Relaxed structures: ScOBr on GeI2

In the stack, the two sheets are strained by up to about 3% to share a cell.

The stack (Br26Ge12I24O26Sc26), relaxed in r2SCAN+rVV10:
114
Lattice="12.5258 0 0 0.1454 14.6919 0 0 0 26.9252" pbc="T T F"
I 0.029 2.438 6.992
I 4.205 2.441 6.992
I 8.38 2.44 6.992
I 2.154 6.111 6.992
I 6.329 6.111 6.991
I 10.502 6.11 6.992
I 0.103 9.783 6.991
I 4.28 9.784 6.99
I 8.455 9.783 6.991
I 2.229 13.459 6.991
I 6.405 13.46 6.989
I 10.579 13.458 6.992
Ge -0.001 0.001 8.748
Ge 2.122 3.675 8.75
Ge 6.301 3.672 8.75
Ge 0.073 7.347 8.747
Ge 4.252 7.345 8.745
Ge 8.422 7.347 8.749
Ge 2.191 11.019 8.743
Ge 6.371 11.017 8.745
Ge 10.55 11.018 8.748
Ge 4.324 14.69 8.747
Ge 8.346 0 8.751
Ge 10.479 3.674 8.752
I 2.102 1.229 10.505
I 6.276 1.238 10.514
I 10.448 1.23 10.519
I 4.211 4.912 10.509
I 8.39 4.91 10.522
I 12.562 4.903 10.515
I 2.155 8.578 10.48
I 6.337 8.593 10.496
I 10.509 8.576 10.505
I 12.644 12.241 10.49
I 4.298 12.258 10.478
I 8.471 12.258 10.505
Br 4.644 0.732 14.115
Br 0.799 1.872 14.12
Br 9.489 2.997 14.113
Br 5.656 4.12 14.117
Br 1.811 5.258 14.114
Br 10.49 6.385 14.11
Br 6.65 7.504 14.127
Br 2.815 8.647 14.139
Br 11.492 9.784 14.117
Br 7.639 10.9 14.115
Br 3.79 12.034 14.141
Br 12.48 13.177 14.131
Br 8.639 14.298 14.11
Sc 0.309 0.173 16.106
Sc 8.991 1.3 16.099
Sc 5.147 2.43 16.1
Sc 1.304 3.562 16.101
Sc 9.988 4.69 16.099
Sc 6.146 5.819 16.104
Sc 2.305 6.949 16.105
Sc 10.988 8.081 16.1
Sc 7.147 9.21 16.103
Sc 3.305 10.342 16.111
Sc 11.986 11.472 16.105
Sc 8.143 12.6 16.099
Sc 4.299 13.734 16.106
O 10.913 0.736 16.73
O 7.071 1.865 16.729
O 3.227 2.996 16.729
O 11.91 4.126 16.729
O 8.069 5.257 16.73
O 4.226 6.385 16.73
O 0.382 7.515 16.729
O 9.068 8.647 16.73
O 5.225 9.776 16.73
O 1.38 10.905 16.731
O 10.062 12.037 16.729
O 6.221 13.166 16.729
O 2.377 14.297 16.73
O 4.651 0.736 17.307
O 0.808 1.867 17.31
O 9.49 2.996 17.306
O 5.647 4.124 17.308
O 1.805 5.257 17.308
O 10.489 6.386 17.306
O 6.646 7.515 17.31
O 2.804 8.645 17.312
O 11.487 9.776 17.308
O 7.644 10.906 17.307
O 3.801 12.038 17.314
O 12.483 13.166 17.31
O 8.64 14.297 17.307
Sc 6.573 0.171 17.935
Sc 2.728 1.3 17.936
Sc 11.409 2.431 17.936
Sc 7.567 3.561 17.935
Sc 3.725 4.69 17.936
Sc 12.408 5.82 17.936
Sc 8.568 6.951 17.936
Sc 4.726 8.081 17.936
Sc 0.883 9.21 17.937
Sc 9.567 10.342 17.937
Sc 5.724 11.472 17.936
Sc 1.88 12.6 17.936
Sc 10.562 13.732 17.936
Br 10.915 0.735 19.918
Br 7.072 1.866 19.918
Br 3.227 2.996 19.918
Br 11.912 4.126 19.918
Br 8.068 5.255 19.918
Br 4.226 6.384 19.917
Br 0.382 7.515 19.918
Br 9.066 8.646 19.918
Br 5.222 9.777 19.917
Br 1.38 10.907 19.918
Br 10.063 12.037 19.917
Br 6.221 13.166 19.918
Br 2.377 14.296 19.918
